Relaxed structures from a DFT study of these cases:
- bulk polar (Pca21) Hf0.5Zr0.5O2; ordered alloy, stress-free
- bulk cubic perovskite SrVO3; stress-free
- a shorted capacitor of polar (Pca21) Hf0.5Zr0.5O2 (001) between SrO-ended SrVO3(001) electrodes; 8 cation planes thick, ordered alloy, cubic perovskite SrVO3 strained to fit the film, abrupt single-domain model

They can include metastable forms, forms that only their symmetry keeps from distorting, and reference structures, such as a clean host or a free molecule. Many lattices were held, and may come from another functional. Learned potentials proposed many of the starting structures, and made any amorphous part.

A periodic stack of film and electrode (8 Hf, 52 O, 8 Sr, 6 V and 8 Zr atoms), relaxed in r2SCAN+rVV10 with its third lattice vector free:
82
Lattice="0.0015 5.0351 0 -5.2453 0 0 -2.4508 0.0054 35.1745" pbc="T T T"
Hf -0.151 4.785 -0.002
O -1.943 0.903 0.459
O -4.58 1.593 0.508
O -1.246 3.568 1.285
O -3.889 3.977 1.283
Hf -5.065 2.578 2.485
Zr -2.446 4.978 2.496
O -0.663 0.871 3.13
O -3.292 1.662 3.108
O -1.361 3.562 3.754
O -4.005 3.985 3.754
Zr -2.785 2.611 5.033
Hf -5.408 4.922 5.022
O -1.945 0.855 5.632
O -4.574 1.626 5.659
O -1.228 3.558 6.279
O -3.874 3.983 6.278
Hf -5.068 2.608 7.544
Zr -2.445 4.949 7.553
O -0.659 0.877 8.181
O -3.286 1.661 8.155
O -1.36 3.56 8.799
O -4.005 3.989 8.8
Zr -2.792 2.602 10.075
Hf -5.416 4.931 10.065
O -1.966 0.834 10.65
O -4.595 1.649 10.673
O -1.239 3.55 11.327
O -3.886 3.995 11.327
Hf -5.062 2.598 12.568
Zr -2.439 4.96 12.582
O -5.852 0.81 13.112
O -3.234 1.724 13.086
O -1.334 3.526 13.863
O -3.984 4.009 13.865
Zr -2.818 2.616 15.073
Hf -5.447 4.918 15.065
O -2.059 0.762 15.407
O -4.677 1.717 15.431
O -1.336 3.511 16.43
O -3.985 4.044 16.429
Zr -2.488 0.065 17.423
Hf -5.099 2.452 17.403
O -5.758 0.58 17.661
O -3.125 1.961 17.651
O -5.296 2.687 19.42
O -2.678 4.905 19.464
Sr -5.288 0.045 20.012
Sr -2.662 2.494 20.011
O -6.604 1.282 21.823
O -3.984 1.262 21.798
O -6.58 3.799 21.856
O -3.96 3.774 21.88
V -2.663 0.003 21.991
V -5.283 2.537 22.009
Sr -5.282 0.006 23.939
O -2.655 0.032 23.872
O -5.276 2.507 23.877
Sr -2.658 2.533 23.939
V -2.647 0.008 25.942
O -6.416 1.1 25.905
O -3.793 1.438 25.909
O -6.746 3.615 25.873
O -4.124 3.956 25.871
V -5.269 2.529 25.951
Sr -5.282 0.01 27.94
Sr -2.657 2.526 27.946
O -5.258 2.566 27.879
O -2.633 5.006 27.876
O -4.124 1.066 29.816
O -6.746 1.471 29.837
V -2.62 0.046 30.03
V -5.241 2.49 30.03
O -3.73 3.589 30.029
O -6.351 3.985 30.013
O -2.629 0.205 31.824
O -5.245 2.331 31.831
Sr -2.565 2.667 32.124
Sr -5.188 4.905 32.125
O -3.893 3.69 33.932
O -6.526 3.899 33.931
Zr -5.221 2.77 35.146
